Relaxed structures from a DFT study of these cases:
- an O vacancy with added H near the interface of orthorhombic Hf0.5Zr0.5O2(100) on amorphous SiO2
- an O vacancy near the interface of orthorhombic Hf0.5Zr0.5O2(100) on amorphous SiO2

They can include metastable forms and reference structures, such as a clean host or a free molecule. Learned potentials proposed many of the starting structures, and made any amorphous part.

A periodic cell (HHf25O174Si37Zr25, charge +1), relaxed in HSE06:
262
Lattice="11.3069 0 0 0.0483 11.343 0 0 0 25.8547" pbc="T T T"
O 9.694 7.986 0.017
O 11.208 10.26 0.057
O 6.748 1.069 0.167
O 2.881 5.999 0.171
O 9.317 1.873 0.284
O 0.342 6.771 0.325
O 4.948 7.657 0.255
O 7.266 8.841 0.292
O 4.902 4.124 0.408
O 2.46 10.922 0.383
Zr 2.432 1.832 0.945
Zr 9.128 4.115 0.939
Hf 1.095 4.957 0.924
Hf 3.565 9.295 1.068
Zr 11.311 8.59 1.191
Zr 4.659 5.835 1.284
Zr 6.84 10.705 1.278
Hf 10.477 0.596 1.437
Hf 5.928 2.776 1.356
Hf 8.246 7.392 1.411
O 4.258 1.605 1.789
O 10.922 3.703 1.84
O 8.796 10.732 1.769
O 6.598 6.198 1.869
O 1.872 8.451 1.904
O 7.704 3.326 2.424
O 2.038 3.418 2.433
O 5.364 10.098 2.44
O 0.949 1.088 2.463
O 8.901 5.605 2.586
O 9.935 7.926 2.556
O 6.495 1.034 2.741
O 3.261 5.606 2.683
O 4.179 7.951 2.696
O 11.045 10.23 2.696
O 0.745 6.133 2.934
O 5.314 4.031 3.009
O 7.519 8.648 3.028
O 3.038 10.739 3.041
O 9.808 1.623 3.107
Zr 4.609 0.518 3.614
Zr 0.284 2.842 3.604
Zr 7.061 5.11 3.634
Zr 2.447 7.332 3.62
Zr 9.28 9.696 3.719
Hf 7.967 1.826 4
Hf 3.442 4.082 4.017
Hf 10.348 6.275 3.984
Hf 5.673 8.598 3.993
Hf 1.276 10.877 3.985
O 3.517 1.992 4.467
O 10.374 4.224 4.519
O 5.887 6.554 4.5
O 1.273 8.795 4.516
O 8.103 11.107 4.541
O 0.524 1.277 5.032
O 9.596 8.068 5.03
O 7.325 3.565 5.055
O 2.77 5.826 5.129
O 5.108 10.362 5.064
O 1.703 3.552 5.231
O 8.519 5.784 5.199
O 6.187 1.343 5.314
O 3.986 8.089 5.295
O 10.721 10.366 5.28
O 4.704 4.283 5.709
O 0.194 6.53 5.713
O 2.503 11.093 5.721
O 9.173 2.009 5.759
O 6.997 8.832 5.803
Zr 2.326 1.801 6.283
Zr 9.136 4.045 6.298
Zr 4.588 6.349 6.298
Zr 0.095 8.621 6.264
Zr 6.862 10.991 6.274
Hf 8.207 7.319 6.496
Hf 10.388 0.631 6.608
Hf 1.379 5.134 6.649
Hf 3.68 9.694 6.634
Hf 5.87 2.916 6.666
O 6.446 6.235 7.108
O 1.933 8.594 7.135
O 4.151 1.764 7.199
O 10.963 3.982 7.167
O 8.671 10.838 7.203
H 6.996 8.914 7.517
O 0.843 1.142 7.592
O 9.859 7.991 7.628
O 7.636 3.459 7.724
O 3.145 5.679 7.694
O 5.458 10.245 7.709
O 8.793 5.704 7.826
O 11.055 10.237 7.831
O 1.998 3.411 7.942
O 4.263 8.006 7.9
O 6.538 1.19 7.963
O 0.748 6.302 8.32
O 7.436 8.57 8.326
O 9.786 1.772 8.415
O 5.246 3.99 8.421
O 3.103 10.842 8.381
Zr 6.929 5.253 8.917
Zr 2.475 7.44 8.875
Zr 9.294 9.804 8.898
Zr 4.764 0.681 8.973
Zr 0.189 2.903 8.952
Hf 10.208 6.449 9.181
Hf 1.253 10.847 9.153
Hf 7.949 1.955 9.353
Hf 3.421 4.061 9.36
Hf 5.564 8.751 9.424
O 5.688 6.638 9.704
O 1.204 8.788 9.65
O 10.325 4.39 9.823
O 3.551 1.993 10.01
O 8.319 11.299 9.982
O 0.667 1.245 10.091
O 9.572 8.201 10.207
O 2.724 5.852 10.258
O 5.089 10.532 10.33
O 7.309 3.735 10.406
O 8.412 6.005 10.386
O 10.732 10.419 10.36
O 6.217 1.477 10.618
O 1.612 3.567 10.627
O 3.869 8.229 10.576
O 6.993 8.992 10.928
O 11.31 6.596 11.006
O 9.169 2.243 11.131
O 4.664 4.336 11.052
O 2.236 10.863 11.123
Zr 2.175 1.571 11.522
Zr 9.04 4.31 11.489
Zr 4.439 6.415 11.474
Zr 0.139 8.701 11.457
Hf 9.972 0.439 11.675
Zr 6.73 11 11.71
Hf 8.223 7.589 11.832
Hf 1.212 5.288 11.853
Hf 5.905 3.077 12.11
O 6.372 6.417 12.155
O 1.819 8.292 12.297
Hf 3.341 9.576 12.366
O 10.858 4.01 12.511
O 0.262 1.506 12.587
O 8.442 11.17 12.609
O 2.982 5.84 12.834
O 9.881 8.218 12.865
O 10.945 10.356 12.943
O 3.449 0.932 12.969
O 8.77 5.84 12.976
O 6.057 1.296 13.121
O 5.194 10.404 13.132
O 7.445 3.85 13.222
O 4.607 7.771 13.188
O 1.885 3.279 13.267
Si 0.269 2.885 13.41
O 7.283 8.329 13.508
O 4.505 3.416 13.553
Si 6.101 7.281 13.571
Si 4.787 0.522 13.804
O 0.783 5.864 13.77
Si 10.317 9.302 14.022
Si 7.812 5.193 14.144
O 2.695 9.878 14.217
Si 2.254 6.137 14.331
Si 3.151 3.516 14.387
O 6.491 6.067 14.61
O 0.291 8.739 14.807
O 11.025 2.679 14.858
O 9.184 9.607 15.129
O 2.879 4.897 15.165
O 2.507 7.451 15.204
Si 1.85 8.937 15.206
O 4.763 0.697 15.42
O 2.857 2.358 15.476
O 8.691 5.012 15.477
O 0.342 0.298 15.988
Si 11.046 1.774 16.198
Si 4.092 1.846 16.383
O 5.04 3.167 16.546
O 9.504 7.367 16.453
O 9.493 1.593 16.589
Si 9.192 8.953 16.631
Si 9.396 5.783 16.732
O 1.751 9.549 16.717
O 10.79 5.025 17.056
Si 0.521 10.504 17.161
O 0.529 2.648 17.3
O 7.477 3.066 17.33
O 7.768 9.15 17.425
O 10.425 9.697 17.391
Si 6.023 3.582 17.764
O 3.66 1.401 17.881
Si 8.689 2.169 17.861
Si 11.07 3.819 18.117
O 8.608 5.573 18.107
O 6.079 5.155 18.164
O 0.825 11.341 18.513
O 8.101 0.928 18.689
O 9.724 3.101 18.697
Si 7.066 8.915 18.898
Si 7.321 5.811 19.015
O 5.545 2.741 19.054
O 5.455 9.055 19.193
Si 4.24 1.843 19.35
O 0.65 4.327 19.338
O 7.303 7.382 19.299
O 1.276 6.888 19.692
O 7.782 9.954 19.904
Si 8.446 0.051 19.993
Si 0.307 10.933 19.989
O 4.692 0.528 20.143
O 0.569 9.36 20.053
O 10.062 11.213 20.143
O 3.286 2.655 20.393
O 7.457 5.066 20.434
Si 1.158 5.426 20.373
O 3.088 8.706 20.425
Si 1.551 8.222 20.569
Si 4.69 8.788 20.619
O 2.626 5.086 20.917
O 0.994 0.41 21.15
O 5.074 4.354 21.228
O 7.971 0.881 21.268
Si 3.561 3.898 21.427
O 5.202 7.448 21.375
Si 4.684 0.16 21.722
Si 6.578 4.614 21.707
O 0.191 5.515 21.675
O 5.06 9.935 21.707
O 1.063 7.94 22.093
O 7.218 3.254 22.273
O 3.264 0.416 22.388
Si 7.233 1.659 22.432
Si 1.691 0.63 22.57
O 5.743 1.053 22.552
Si 0.457 6.623 22.831
O 6.499 5.763 22.85
Si 5.477 7.019 22.911
O 3.35 3.658 23.023
O 1.383 2.103 23.168
O 4.103 6.687 23.683
O 10.407 6.77 23.691
O 1.238 10.9 23.689
O 8.088 1.394 23.788
O 6.189 8.208 23.78
O 1.619 6.227 23.87
Si 2.5 2.832 24.125
Si 2.833 6.944 24.678
O 3.31 1.732 24.974
O 2.667 8.468 25.194
Si 7.942 1.901 25.283
Si 10.197 6.444 25.275
Si 5.894 8.673 25.276
Si 1.153 11.091 25.27
O 1.869 3.567 25.485
O 10.686 4.793 25.524
O 7.459 3.401 25.651
O 5.226 10.1 25.663
O 0.603 1.212 25.799
O 8.656 5.898 25.838

A periodic cell (HHf25O174Si37Zr25, net moment 1 μB), relaxed in HSE06:
262
Lattice="11.3069 0 0 0.0483 11.343 0 0 0 25.8547" pbc="T T T"
O 9.684 7.987 0.038
O 11.197 10.252 0.061
O 6.736 1.069 0.175
O 2.881 5.999 0.155
O 4.96 7.631 0.198
O 9.305 1.887 0.285
O 0.347 6.79 0.323
O 7.266 8.843 0.269
O 4.894 4.131 0.399
O 2.45 10.917 0.366
Zr 2.409 1.838 0.961
Zr 9.109 4.127 0.963
Hf 1.088 4.974 0.959
Hf 3.553 9.275 0.996
Zr 11.281 8.595 1.224
Zr 4.644 5.837 1.297
Zr 6.822 10.695 1.278
Hf 10.455 0.608 1.442
Hf 5.904 2.786 1.364
Hf 8.218 7.4 1.425
O 4.237 1.618 1.79
O 10.905 3.703 1.843
O 8.776 10.754 1.765
O 6.585 6.211 1.867
O 1.856 8.476 1.873
O 7.681 3.327 2.43
O 2.013 3.413 2.439
O 5.282 10.098 2.368
O 0.928 1.093 2.46
O 8.876 5.617 2.606
O 4.151 7.9 2.586
O 9.888 7.941 2.592
O 3.199 5.594 2.663
O 11.014 10.246 2.691
O 6.471 1.015 2.75
O 0.684 6.145 2.927
O 5.292 4.062 2.987
O 7.459 8.715 2.993
O 9.79 1.629 3.111
O 3.007 10.756 3.055
Zr 4.578 0.51 3.619
Zr 0.268 2.853 3.618
Zr 2.412 7.337 3.607
Zr 7.044 5.127 3.664
Zr 9.261 9.714 3.733
Hf 5.57 8.583 3.892
Hf 7.946 1.823 4.01
Hf 3.436 4.099 4.036
Hf 10.307 6.3 4.031
Hf 1.247 10.886 3.987
O 5.835 6.58 4.438
O 3.517 2.005 4.464
O 10.359 4.241 4.521
O 1.178 8.791 4.473
O 8.084 11.102 4.558
O 0.519 1.291 5.031
O 7.326 3.572 5.048
O 5.131 10.339 5.025
O 2.744 5.827 5.125
O 3.775 8.144 5.128
O 9.539 8.113 5.093
O 1.696 3.554 5.236
O 8.502 5.81 5.241
O 6.19 1.35 5.333
O 10.708 10.396 5.277
O 4.732 4.297 5.675
O 0.176 6.538 5.731
O 2.497 11.098 5.704
O 9.167 2.015 5.755
O 6.988 8.808 5.753
H 6.168 8.478 6.231
Zr 2.322 1.803 6.283
Zr 9.135 4.056 6.302
Zr 4.589 6.441 6.256
Zr 0.092 8.646 6.265
Zr 6.865 11.022 6.323
Hf 10.379 0.641 6.622
Hf 3.671 9.676 6.595
Hf 5.854 2.943 6.66
Hf 1.393 5.148 6.665
Hf 8.251 7.342 6.661
O 6.484 6.244 7.129
O 1.919 8.594 7.133
O 4.153 1.774 7.18
O 10.969 3.979 7.166
O 8.681 10.861 7.199
O 0.841 1.145 7.592
O 5.445 10.244 7.632
O 7.636 3.459 7.721
O 3.158 5.687 7.72
O 9.953 7.958 7.684
O 11.036 10.24 7.831
O 2.007 3.41 7.938
O 8.833 5.686 7.858
O 4.248 8.029 7.885
O 6.538 1.182 7.971
O 7.554 8.556 8.335
O 9.786 1.791 8.419
O 5.257 3.984 8.425
O 0.776 6.271 8.351
O 3.091 10.853 8.354
Zr 0.198 2.903 8.949
Zr 6.942 5.248 8.91
Zr 2.507 7.444 8.887
Zr 9.233 9.755 8.898
Zr 4.747 0.667 8.954
Hf 1.242 10.835 9.14
Hf 10.252 6.435 9.221
Hf 3.431 4.084 9.345
Hf 5.723 8.723 9.293
Hf 7.948 1.958 9.356
O 5.704 6.637 9.689
O 1.221 8.788 9.659
O 10.343 4.375 9.842
O 3.558 1.993 9.991
O 8.321 11.306 9.977
O 0.668 1.235 10.091
O 5.197 10.498 10.224
O 2.741 5.861 10.278
O 9.624 8.184 10.254
O 7.322 3.731 10.415
O 8.434 5.997 10.405
O 10.735 10.407 10.366
O 6.213 1.484 10.622
O 1.629 3.567 10.627
O 3.917 8.235 10.562
O 7.041 8.988 10.941
O 4.678 4.341 11.046
O 0.032 6.581 11.033
O 9.177 2.238 11.139
O 2.288 10.866 11.111
Zr 2.193 1.574 11.503
Zr 9.055 4.303 11.499
Zr 4.468 6.438 11.457
Zr 0.142 8.7 11.456
Hf 9.991 0.435 11.667
Zr 6.751 10.996 11.675
Hf 8.25 7.587 11.84
Hf 1.25 5.282 11.868
Hf 5.914 3.078 12.101
O 6.398 6.419 12.155
O 1.831 8.272 12.297
Hf 3.361 9.531 12.321
O 10.874 4.013 12.525
O 0.285 1.506 12.59
O 8.461 11.154 12.595
O 3.02 5.842 12.844
O 9.907 8.21 12.891
O 10.968 10.359 12.949
O 3.468 1.007 12.965
O 8.791 5.834 12.993
O 6.084 1.298 13.125
O 5.178 10.423 13.074
O 7.458 3.844 13.224
O 4.631 7.774 13.19
O 1.899 3.299 13.274
Si 0.289 2.884 13.411
O 7.306 8.322 13.531
O 4.535 3.438 13.566
Si 6.123 7.277 13.571
Si 4.796 0.534 13.775
O 0.816 5.868 13.786
Si 10.345 9.305 14.028
Si 7.82 5.186 14.143
O 2.724 9.88 14.191
Si 2.29 6.144 14.335
Si 3.173 3.528 14.384
O 6.5 6.058 14.612
O 0.319 8.753 14.824
O 11.041 2.67 14.861
O 9.214 9.614 15.14
O 2.907 4.904 15.179
O 2.54 7.461 15.208
Si 1.888 8.95 15.191
O 4.765 0.685 15.401
O 2.868 2.367 15.474
O 8.694 5.001 15.485
O 0.356 0.293 15.993
Si 11.059 1.768 16.198
Si 4.103 1.835 16.365
O 5.06 3.149 16.538
O 9.52 7.361 16.456
O 9.506 1.583 16.599
Si 9.22 8.949 16.632
Si 9.405 5.775 16.728
O 1.794 9.562 16.708
O 10.797 5.016 17.059
Si 0.552 10.495 17.158
O 0.537 2.639 17.308
O 7.49 3.059 17.338
O 7.796 9.149 17.43
O 10.459 9.68 17.399
Si 6.031 3.572 17.757
O 3.671 1.397 17.87
Si 8.699 2.16 17.867
Si 11.077 3.812 18.12
O 6.086 5.148 18.148
O 8.62 5.57 18.108
O 0.852 11.33 18.515
O 8.101 0.926 18.701
O 9.732 3.093 18.704
Si 7.079 8.91 18.894
Si 7.324 5.803 19.003
O 5.546 2.741 19.052
O 5.466 9.057 19.184
Si 4.238 1.843 19.342
O 0.651 4.324 19.344
O 7.303 7.374 19.291
O 1.275 6.885 19.695
O 7.794 9.944 19.909
Si 8.455 0.042 19.999
Si 0.32 10.932 19.988
O 4.683 0.528 20.139
O 0.577 9.36 20.067
O 10.073 11.211 20.128
O 3.284 2.656 20.385
O 7.452 5.051 20.418
Si 1.15 5.424 20.381
O 3.093 8.693 20.416
Si 1.555 8.216 20.576
Si 4.697 8.783 20.608
O 2.615 5.08 20.93
O 0.992 0.418 21.152
O 5.066 4.349 21.225
O 7.984 0.856 21.285
Si 3.554 3.892 21.434
O 5.216 7.441 21.353
Si 4.675 0.155 21.718
Si 6.576 4.6 21.693
O 0.171 5.521 21.672
O 5.055 9.931 21.696
O 1.066 7.933 22.098
O 7.217 3.238 22.249
O 3.256 0.41 22.388
Si 7.232 1.646 22.436
O 5.74 1.045 22.543
Si 1.684 0.636 22.578
O 6.511 5.752 22.831
Si 0.451 6.618 22.838
Si 5.485 7.007 22.891
O 3.348 3.648 23.027
O 1.378 2.111 23.169
O 4.106 6.662 23.643
O 10.408 6.776 23.705
O 6.203 8.198 23.745
O 1.219 10.906 23.688
O 8.074 1.398 23.798
O 1.623 6.201 23.852
Si 2.488 2.838 24.141
Si 2.843 6.921 24.652
O 3.294 1.734 24.981
O 2.682 8.454 25.134
Si 5.903 8.664 25.244
Si 7.926 1.909 25.296
Si 10.195 6.451 25.295
Si 1.133 11.091 25.274
O 1.856 3.574 25.497
O 10.68 4.807 25.547
O 5.225 10.088 25.61
O 7.444 3.41 25.655
O 0.586 1.213 25.797
O 8.647 5.905 25.848

A periodic cell (HHf25O174Si37Zr25, net moment 1 μB), relaxed in HSE06:
262
Lattice="11.3069 0 0 0.0483 11.343 0 0 0 25.8547" pbc="T T T"
O 9.684 7.981 0.023
O 11.198 10.252 0.052
O 6.744 1.065 0.185
O 2.883 6.003 0.15
O 4.964 7.643 0.222
O 9.311 1.894 0.292
O 0.348 6.786 0.315
O 7.271 8.85 0.259
O 4.901 4.138 0.414
O 2.45 10.922 0.374
Zr 2.409 1.829 0.961
Zr 9.113 4.125 0.966
Hf 1.095 4.979 0.959
Hf 3.564 9.293 1.041
Zr 11.28 8.593 1.206
Zr 4.642 5.847 1.299
Zr 6.833 10.69 1.292
Hf 10.458 0.605 1.444
Hf 5.909 2.784 1.372
Hf 8.219 7.397 1.412
O 4.236 1.62 1.794
O 8.788 10.751 1.757
O 10.907 3.719 1.854
O 6.579 6.216 1.894
O 1.857 8.466 1.869
O 7.679 3.333 2.446
O 2.006 3.4 2.447
O 5.314 10.093 2.413
O 0.923 1.093 2.465
O 3.182 5.584 2.641
O 8.875 5.615 2.601
O 4.16 7.911 2.637
O 9.893 7.936 2.569
O 11.024 10.234 2.691
O 6.469 1.025 2.755
O 0.688 6.166 2.924
O 5.284 4.054 3.004
O 7.48 8.705 2.959
O 3.011 10.748 3.034
O 9.785 1.634 3.107
Zr 4.588 0.506 3.624
Zr 0.243 2.849 3.627
Zr 2.407 7.35 3.58
Zr 7.05 5.115 3.663
Zr 9.267 9.707 3.731
Hf 7.941 1.817 4.038
Hf 3.415 4.065 3.999
Hf 10.3 6.307 4.022
Hf 5.65 8.6 3.963
Hf 1.252 10.887 3.988
O 3.513 1.994 4.465
O 10.337 4.259 4.528
O 5.818 6.54 4.502
O 1.236 8.795 4.485
O 8.106 11.109 4.535
O 0.513 1.288 5.033
O 5.078 10.344 5.041
O 7.293 3.567 5.072
O 2.729 5.822 5.086
O 9.573 8.104 5.063
O 1.681 3.552 5.227
O 8.444 5.838 5.242
O 3.902 8.106 5.21
O 10.724 10.383 5.273
O 6.202 1.293 5.352
O 9.182 2.036 5.749
O 4.677 4.276 5.699
O 0.183 6.54 5.707
O 6.976 8.819 5.663
O 2.484 11.096 5.707
Zr 4.455 6.36 6.186
Zr 2.308 1.804 6.29
Zr 9.111 4.085 6.308
Zr 0.096 8.64 6.272
Zr 6.865 10.892 6.305
Hf 10.371 0.642 6.624
Hf 8.176 7.462 6.598
Hf 3.663 9.701 6.623
Hf 5.834 2.88 6.68
Hf 1.341 5.133 6.662
O 1.943 8.581 7.114
O 4.129 1.739 7.192
O 10.946 3.991 7.167
O 6.356 6.287 7.179
O 8.689 10.847 7.174
O 0.844 1.132 7.597
O 3.136 5.674 7.65
O 9.911 7.974 7.634
O 7.626 3.427 7.725
O 5.421 10.246 7.681
O 8.784 5.698 7.832
O 4.3 7.976 7.817
O 11.044 10.228 7.826
O 1.985 3.408 7.94
O 6.524 1.167 7.988
H 5.955 6.66 8.018
O 0.767 6.317 8.306
O 7.525 8.586 8.298
O 9.784 1.779 8.404
O 5.247 3.922 8.433
O 3.085 10.821 8.367
Zr 2.516 7.44 8.862
Zr 9.234 9.742 8.89
Zr 4.766 0.642 8.988
Zr 0.19 2.895 8.967
Zr 7.08 5.046 9.04
Hf 1.236 10.839 9.149
Hf 10.238 6.422 9.193
Hf 5.715 8.746 9.321
Hf 7.953 1.912 9.384
Hf 3.442 4.014 9.361
O 5.771 6.622 9.6
O 1.244 8.789 9.64
O 10.477 4.423 9.842
O 3.547 1.957 9.993
O 8.321 11.274 9.963
O 0.638 1.226 10.115
O 2.738 5.826 10.212
O 9.62 8.169 10.224
O 5.13 10.47 10.298
O 8.439 5.993 10.414
O 10.737 10.385 10.359
O 3.912 8.188 10.493
O 1.659 3.523 10.649
O 7.165 3.661 10.552
O 6.203 1.409 10.657
O 7.048 8.987 10.917
O 0.063 6.617 10.992
O 9.205 2.208 11.093
O 4.638 4.316 11.068
O 2.276 10.865 11.115
Zr 4.457 6.396 11.412
Zr 0.162 8.688 11.44
Zr 2.184 1.564 11.528
Zr 9.023 4.249 11.47
Hf 10.02 0.422 11.663
Zr 6.75 10.966 11.718
Hf 1.214 5.263 11.826
Hf 8.264 7.568 11.83
O 6.379 6.423 12.11
Hf 5.892 3.048 12.174
O 1.852 8.282 12.281
Hf 3.383 9.528 12.298
O 10.874 4.003 12.507
O 0.281 1.499 12.614
O 8.476 11.166 12.589
O 2.999 5.839 12.797
O 9.913 8.21 12.873
O 10.979 10.353 12.943
O 3.493 1.022 12.965
O 8.754 5.851 12.987
O 4.613 7.778 13.128
O 5.178 10.412 13.116
O 6.099 1.276 13.185
O 1.885 3.29 13.294
O 7.429 3.837 13.275
Si 0.274 2.89 13.417
Si 6.105 7.287 13.525
O 7.279 8.344 13.484
O 4.514 3.451 13.614
O 0.797 5.891 13.736
Si 4.792 0.523 13.809
Si 10.346 9.301 14.015
Si 7.803 5.2 14.142
O 2.723 9.903 14.157
Si 2.271 6.163 14.285
Si 3.141 3.542 14.408
O 6.476 6.085 14.583
O 0.319 8.755 14.814
O 11.012 2.687 14.866
O 9.212 9.608 15.128
O 2.864 4.934 15.164
O 2.543 7.479 15.156
Si 1.891 8.967 15.158
O 4.734 0.69 15.432
O 2.845 2.39 15.509
O 8.666 5.034 15.495
O 0.353 0.311 15.985
Si 11.045 1.779 16.199
Si 4.086 1.853 16.387
O 9.526 7.374 16.468
O 9.496 1.583 16.612
O 5.048 3.164 16.555
Si 9.226 8.962 16.63
Si 9.397 5.79 16.733
O 1.804 9.579 16.677
O 10.787 5.022 17.055
Si 0.563 10.507 17.142
O 0.526 2.647 17.31
O 7.484 3.076 17.342
O 7.805 9.167 17.435
O 10.469 9.696 17.386
Si 6.027 3.591 17.766
O 3.662 1.415 17.893
Si 8.69 2.175 17.874
Si 11.07 3.823 18.119
O 8.622 5.585 18.12
O 6.085 5.167 18.157
O 0.875 11.329 18.505
O 8.083 0.949 18.713
O 9.726 3.106 18.709
Si 7.086 8.927 18.898
Si 7.325 5.82 19.011
O 5.544 2.763 19.065
O 5.473 9.075 19.19
O 0.652 4.336 19.338
O 7.307 7.391 19.298
Si 4.241 1.859 19.357
O 1.281 6.896 19.693
O 7.803 9.959 19.916
Si 8.46 0.06 20.001
Si 0.328 10.943 19.975
O 4.698 0.543 20.148
O 0.571 9.368 20.063
O 10.082 11.239 20.101
O 3.286 2.663 20.406
O 7.45 5.069 20.428
Si 1.155 5.434 20.375
O 3.093 8.709 20.418
Si 1.555 8.228 20.572
Si 4.697 8.797 20.61
O 2.62 5.091 20.927
O 1.001 0.42 21.147
O 5.068 4.361 21.245
O 8.004 0.867 21.299
Si 3.554 3.905 21.445
O 5.213 7.453 21.356
Si 4.684 0.167 21.725
Si 6.579 4.615 21.705
O 0.179 5.527 21.669
O 5.056 9.941 21.702
O 1.06 7.945 22.093
O 7.222 3.251 22.258
O 3.264 0.426 22.392
Si 7.243 1.658 22.442
Si 1.69 0.641 22.574
O 5.752 1.052 22.551
O 6.512 5.771 22.84
Si 0.452 6.627 22.833
Si 5.482 7.023 22.895
O 3.339 3.666 23.038
O 1.378 2.113 23.17
O 4.105 6.678 23.651
O 10.405 6.767 23.697
O 1.229 10.909 23.686
O 8.082 1.408 23.806
O 6.187 8.22 23.753
O 1.624 6.225 23.853
Si 2.486 2.842 24.145
Si 2.842 6.941 24.659
O 3.295 1.737 24.982
O 2.691 8.47 25.157
Si 7.929 1.908 25.305
Si 10.194 6.442 25.286
Si 5.896 8.676 25.255
Si 1.138 11.09 25.271
O 1.855 3.573 25.505
O 10.682 4.802 25.548
O 5.221 10.098 25.645
O 7.441 3.406 25.669
O 0.586 1.21 25.796
O 8.645 5.896 25.842
